Relaxed structures from a DFT study of these cases:
- the reaction Sr* + F* + H(Me2amd)(g) → Sr(Me2amd)* + HF(g) (Me2amd = N,N'-dimethylacetamidinate) at a top Sr atom (originally bonded to 7 F) on SrF2(111)
- the reaction Sr(Me2amd)* + F* → Sr vacancy + SrF(Me2amd)(g) (Me2amd = N,N'-dimethylacetamidinate) at a top Sr atom (originally bonded to 7 F) on SrF2(111)
- the reaction Sr* + 2 F* → Sr vacancy + SrF2(g) at a top Sr atom (originally bonded to 7 F) on SrF2(111)
- the reaction Sr* + 2 F* + H(Me2amd)(g) → Sr vacancy + SrF(Me2amd)(g) + HF(g) (Me2amd = N,N'-dimethylacetamidinate) at a top Sr atom (originally bonded to 7 F) on SrF2(111)
- the etch reaction SrF2(s) + H(Me2amd)(g) → SrF(Me2amd)(g) + HF(g) (Me2amd = N,N'-dimethylacetamidinate) of bulk SrF2 (Fm-3m)
- a top Sr atom (originally bonded to 7 F) carrying 1 Me2amd (the surface has 1 F fewer; Me2amd = N,N'-dimethylacetamidinate) on SrF2(111)

They can include metastable forms and reference structures, such as a clean host or a free molecule. Learned potentials proposed many of the starting structures, and made any amorphous part.

A slab (C4F53H9N2Sr27), relaxed in r2SCAN+rVV10 with the first 18 atoms held:
95
Lattice="12.2258 0 0 6.1129 10.5879 0 0 0 27.5" pbc="T T F"
F 2.039 3.528 6.001
F 6.114 3.528 6.001
F 10.19 3.528 6
F 4.077 7.057 6.001
F 8.152 7.057 6.001
F 12.227 7.057 6.001
F 6.114 10.587 6.001
F 10.19 10.587 6
F 14.265 10.586 6.001
Sr 4.076 2.352 6.808
Sr 8.152 2.352 6.808
Sr 12.227 2.352 6.808
Sr 6.114 5.881 6.809
Sr 10.189 5.881 6.808
Sr 14.265 5.881 6.808
Sr 8.152 9.41 6.808
Sr 12.227 9.41 6.808
Sr 16.302 9.41 6.809
F 12.226 4.703 7.65
F 6.117 8.236 7.648
F 10.187 8.236 7.646
F 14.265 8.231 7.638
F 2.039 1.176 7.655
F 6.117 1.178 7.662
F 10.187 1.178 7.662
F 4.078 4.702 7.652
F 8.152 4.702 7.654
F 4.08 2.347 9.288
F 12.224 2.347 9.287
F 8.151 2.358 9.29
F 6.117 5.879 9.282
F 10.186 5.879 9.281
F 14.265 5.867 9.278
F 8.152 9.422 9.293
F 12.223 9.414 9.28
F 16.306 9.414 9.28
Sr 2.039 1.179 10.136
Sr 6.126 1.189 10.149
Sr 10.176 1.188 10.147
Sr 4.085 4.694 10.131
Sr 8.151 4.699 10.14
Sr 12.22 4.695 10.126
Sr 6.113 8.24 10.12
Sr 10.191 8.24 10.118
Sr 14.264 8.219 10.096
F 4.083 7.048 10.945
F 12.219 7.047 10.944
F 14.264 10.561 10.936
F 4.104 0.023 10.995
F 12.199 0.024 10.993
F 2.039 3.527 10.975
F 6.114 3.532 11.003
F 10.191 3.534 10.997
F 8.154 7.05 10.957
F 2.038 1.173 12.609
F 4.078 4.683 12.613
F 8.151 4.665 12.625
F 12.227 4.685 12.61
F 10.177 8.249 12.573
F 14.262 8.159 12.559
F 6.13 8.251 12.572
F 6.222 1.237 12.675
F 10.079 1.239 12.672
Sr 4.075 7.039 13.409
Sr 12.224 7.035 13.412
Sr 8.158 7.083 13.413
Sr 14.262 10.444 13.424
Sr 4.093 0.008 13.462
Sr 12.21 0.009 13.457
Sr 2.04 3.521 13.452
Sr 6.106 3.564 13.535
Sr 10.204 3.571 13.52
F 6.083 5.938 14.196
F 10.213 5.929 14.212
F 12.188 9.342 14.197
F 16.341 9.347 14.192
F 8.152 9.424 14.247
F 4.07 2.352 14.271
F 12.23 2.353 14.272
F 14.263 5.871 14.256
N 8.17 3.34 15.426
H 7.789 5.389 15.49
N 8.203 1.051 15.655
H 14.132 9.576 15.954
C 8.178 4.614 16.145
C 8.302 2.246 16.2
H 9.174 4.937 16.478
C 14.381 10.477 16.524
H 15.379 10.301 16.95
H 7.521 4.619 17.024
H 13.66 10.512 17.349
C 8.555 2.391 17.688
H 9.168 3.262 17.909
H 9.045 1.512 18.097
H 7.611 2.52 18.226

A molecule (C4FH9N2Sr), relaxed in r2SCAN+rVV10:
17
C4FH9N2Sr
Sr 0.895 -2.687 -0.386
F 0.294 -4.617 0.283
N -0.394 -0.704 -1.075
C -1.409 -0.174 -1.958
C 0.08 0.049 -0.079
C -0.388 1.464 0.159
N 0.997 -0.493 0.729
C 1.509 0.293 1.827
H -1.686 -0.945 -2.679
H -2.331 0.118 -1.438
H -1.071 0.695 -2.538
H 0.465 2.145 0.176
H -0.863 1.54 1.14
H -1.092 1.808 -0.591
H 0.73 0.62 2.529
H 2.217 -0.309 2.398
H 2.045 1.196 1.503
